Relaxed structures from a DFT study of these cases:
- tricarbonyl(2,3-dimethylbutadiene)ruthenium adsorbed on a full inhibitor layer of acetic acid (bound by AcOH → C2H3O2* + ½ H2; 7.6 per nm²) on bare Ru(0001)
- the reaction [C2H3O2]* + Ru(dmbd)(CO)3 → [C2H3O2]Ru(dmbd)(CO)2* + CO (Ru(dmbd)(CO)3 = tricarbonyl(2,3-dimethylbutadiene)ruthenium) at a full inhibitor layer of acetic acid (bound by AcOH → C2H3O2* + ½ H2; 7.6 per nm²) on bare Ru(0001)
- the reaction Ru(dmbd)(CO)3 → C9H9O3Ru* + H* (by C-H scission; Ru(dmbd)(CO)3 = tricarbonyl(2,3-dimethylbutadiene)ruthenium) at a full inhibitor layer of acetic acid (bound by AcOH → C2H3O2* + ½ H2; 7.6 per nm²) on bare Ru(0001)
- the reaction Ru(dmbd)(CO)3 → Ru(dmbd)(CO)2* + CO* (Ru(dmbd)(CO)3 = tricarbonyl(2,3-dimethylbutadiene)ruthenium) at a full inhibitor layer of acetic acid (bound by AcOH → C2H3O2* + ½ H2; 7.6 per nm²) on bare Ru(0001)
- tricarbonyl(2,3-dimethylbutadiene)ruthenium adsorbed on a full inhibitor layer of acetic acid (bound by AcOH → C2H3O2* + ½ H2; 7.6 per nm²), less one molecule per cell, on bare Ru(0001)
- the reaction Ru(dmbd)(CO)3 → Ru(dmbd)(CO)2* + CO* (Ru(dmbd)(CO)3 = tricarbonyl(2,3-dimethylbutadiene)ruthenium) at a full inhibitor layer of acetic acid (bound by AcOH → C2H3O2* + ½ H2; 7.6 per nm²), less one molecule per cell, on bare Ru(0001)
- the reaction Ru(dmbd)(CO)3 → C9H9O3Ru* + H* (by C-H scission; Ru(dmbd)(CO)3 = tricarbonyl(2,3-dimethylbutadiene)ruthenium) at a full inhibitor layer of acetic acid (bound by AcOH → C2H3O2* + ½ H2; 7.6 per nm²), less one molecule per cell, on bare Ru(0001)
- the reaction [C2H3O2]* + Ru(dmbd)(CO)3 → [C2H3O2]Ru(dmbd)(CO)2* + CO (Ru(dmbd)(CO)3 = tricarbonyl(2,3-dimethylbutadiene)ruthenium) at a full inhibitor layer of acetic acid (bound by AcOH → C2H3O2* + ½ H2; 7.6 per nm²), less one molecule per cell, on bare Ru(0001)

They can include metastable forms and reference structures, such as a clean host or a free molecule. Learned potentials proposed many of the starting structures, and made any amorphous part.

A slab (C30H43O24Ru101), relaxed in r2SCAN+rVV10 with the first 50 atoms held:
198
Lattice="13.485 0 0 -6.7425 11.6784 0 0 0 30" pbc="T T F"
Ru 0 1.557 6
Ru 2.697 1.557 6
Ru 5.394 1.557 6
Ru 8.091 1.557 6
Ru 10.788 1.557 6
Ru -1.349 3.893 6
Ru 1.348 3.893 6
Ru 4.045 3.893 6
Ru 6.742 3.893 6
Ru 9.439 3.893 6
Ru -2.697 6.229 6
Ru 0 6.229 6
Ru 2.697 6.229 6
Ru 5.394 6.229 6
Ru 8.091 6.229 6
Ru -4.046 8.564 6
Ru -1.349 8.564 6
Ru 1.348 8.564 6
Ru 4.045 8.564 6
Ru 6.742 8.564 6
Ru -5.394 10.9 6
Ru -2.697 10.9 6
Ru 0 10.9 6
Ru 2.697 10.9 6
Ru 5.394 10.9 6
Ru 1.348 0.779 8.126
Ru 4.045 0.779 8.126
Ru 6.742 0.779 8.126
Ru 9.439 0.779 8.126
Ru 12.136 0.779 8.126
Ru 0 3.114 8.126
Ru 2.697 3.114 8.126
Ru 5.394 3.114 8.126
Ru 8.091 3.114 8.126
Ru 10.788 3.114 8.126
Ru -1.349 5.45 8.126
Ru 1.348 5.45 8.126
Ru 4.045 5.45 8.126
Ru 6.742 5.45 8.126
Ru 9.439 5.45 8.126
Ru -2.697 7.786 8.126
Ru 0 7.786 8.126
Ru 2.697 7.786 8.126
Ru 5.394 7.786 8.126
Ru 8.091 7.786 8.126
Ru -4.046 10.121 8.126
Ru -1.349 10.121 8.126
Ru 1.348 10.121 8.126
Ru 4.045 10.121 8.126
Ru 6.742 10.121 8.126
Ru 0.003 1.563 10.244
Ru 4.05 3.891 10.249
Ru 2.69 6.224 10.248
Ru 5.391 6.224 10.249
Ru -4.045 8.556 10.249
Ru 4.049 8.565 10.243
Ru 6.748 8.562 10.247
Ru -5.395 10.898 10.244
Ru 5.397 10.906 10.241
Ru 2.702 1.555 10.255
Ru 5.401 1.55 10.257
Ru 8.091 1.556 10.267
Ru 10.789 1.561 10.258
Ru -1.348 3.894 10.254
Ru 1.351 3.898 10.253
Ru 6.745 3.898 10.263
Ru 9.439 3.898 10.277
Ru -2.711 6.221 10.26
Ru -0.003 6.231 10.254
Ru 8.093 6.222 10.262
Ru -1.35 8.564 10.256
Ru 1.351 8.567 10.252
Ru -2.7 10.894 10.256
Ru -0.002 10.902 10.259
Ru 2.7 10.903 10.258
Ru 5.424 7.799 12.246
Ru 1.35 0.742 12.282
Ru 6.773 0.746 12.309
Ru 4.063 0.78 12.298
Ru 9.491 0.778 12.31
Ru 12.142 0.775 12.284
Ru 0.037 3.11 12.291
Ru 2.675 3.124 12.287
Ru 5.378 3.079 12.29
Ru 8.089 3.113 12.307
Ru 10.827 3.145 12.302
Ru -1.368 5.443 12.288
Ru 1.337 5.483 12.302
Ru 4.047 5.452 12.286
Ru 6.693 5.486 12.309
Ru -2.698 7.797 12.294
Ru 0.024 7.775 12.289
Ru 2.738 7.805 12.285
Ru 8.071 7.793 12.276
Ru -4.099 10.118 12.293
Ru -1.375 10.095 12.298
Ru 1.341 10.133 12.296
Ru 4.075 10.088 12.289
Ru 6.731 10.092 12.253
Ru 9.388 5.459 12.361
H 8.926 2.906 14.093
O 1.332 0.504 14.34
O 12.031 0.724 14.338
O 5.253 2.868 14.349
O 0.254 3.073 14.348
O 2.49 3.129 14.346
O -1.436 5.319 14.334
O 4.16 5.477 14.345
O 0.162 7.643 14.335
O -2.656 7.974 14.332
O -1.536 9.92 14.342
O 6.941 0.552 14.375
O 9.789 0.782 14.385
O 4.161 0.908 14.373
O 11.026 3.331 14.373
H 7.172 3.48 14.402
O 1.291 5.707 14.365
O 6.392 5.661 14.378
O 2.99 7.941 14.354
O 4.196 9.824 14.365
O -4.407 10.184 14.367
O 1.278 10.265 14.364
O 9.172 5.521 14.469
C 8.183 3.35 14.797
C 10.926 0.77 14.941
C 4.73 1.877 14.94
C 1.373 3.062 14.927
C -1.915 4.325 14.94
C 5.264 5.526 14.945
C 0.766 6.706 14.929
C 3.634 8.849 14.943
C -2.144 8.969 14.916
C -4.948 11.173 14.94
C 0.732 11.237 14.95
C 8.695 4.671 15.295
H 8.109 2.597 15.58
C 10.967 0.787 16.439
C 4.837 1.878 16.433
C 1.384 2.987 16.424
C -1.856 4.357 16.43
C 5.259 5.454 16.439
C 0.842 6.81 16.422
C 3.785 8.756 16.433
C -2.255 9.024 16.401
C -5.084 11.149 16.43
C 0.693 11.22 16.448
O 8.634 4.827 16.535
H 5.892 1.927 16.698
H -0.815 4.403 16.743
H 1.012 7.849 16.7
H -3.1 8.425 16.727
H 4.813 8.984 16.713
H -2.363 10.057 16.729
H -6.097 11.448 16.7
H 7.89 0.451 16.843
H 11.901 1.23 16.778
H 10.118 1.338 16.841
H 2.233 2.401 16.761
H 0.459 2.55 16.791
H 4.359 2.773 16.831
H 1.489 3.997 16.824
H 6.04 4.768 16.771
H 4.278 5.147 16.796
H -2.361 5.258 16.777
H 1.641 6.182 16.812
H 5.509 6.434 16.848
H 3.506 7.767 16.785
H -1.347 8.613 16.846
H -4.867 10.164 16.826
H 1.208 10.347 16.84
H -0.347 11.194 16.771
H 4.18 11.437 16.801
H 2.347 0.2 16.859
H 4.391 0.985 16.864
H 11.143 3.492 16.868
H -0.111 6.502 16.857
H 3.133 9.493 16.905
O 7.152 8.361 17.31
C 7.793 7.47 17.688
H 7.711 2.825 17.889
Ru 8.734 6.021 18.395
H 6.167 3.268 18.634
C -3.05 6.752 18.588
C 7.218 3.069 18.834
H 9.845 3.405 18.964
O -2.04 7.174 18.97
H 5.256 4.977 19.208
H 7.28 2.188 19.48
C 7.928 4.22 19.476
C 9.365 4.222 19.496
H 5.53 6.622 19.789
C 7.269 5.387 19.931
C 5.78 5.572 19.954
H 9.894 4.541 20.386
C 8.155 6.446 20.383
H 7.68 7.399 20.598
H 5.385 5.297 20.938
H 8.94 6.204 21.095
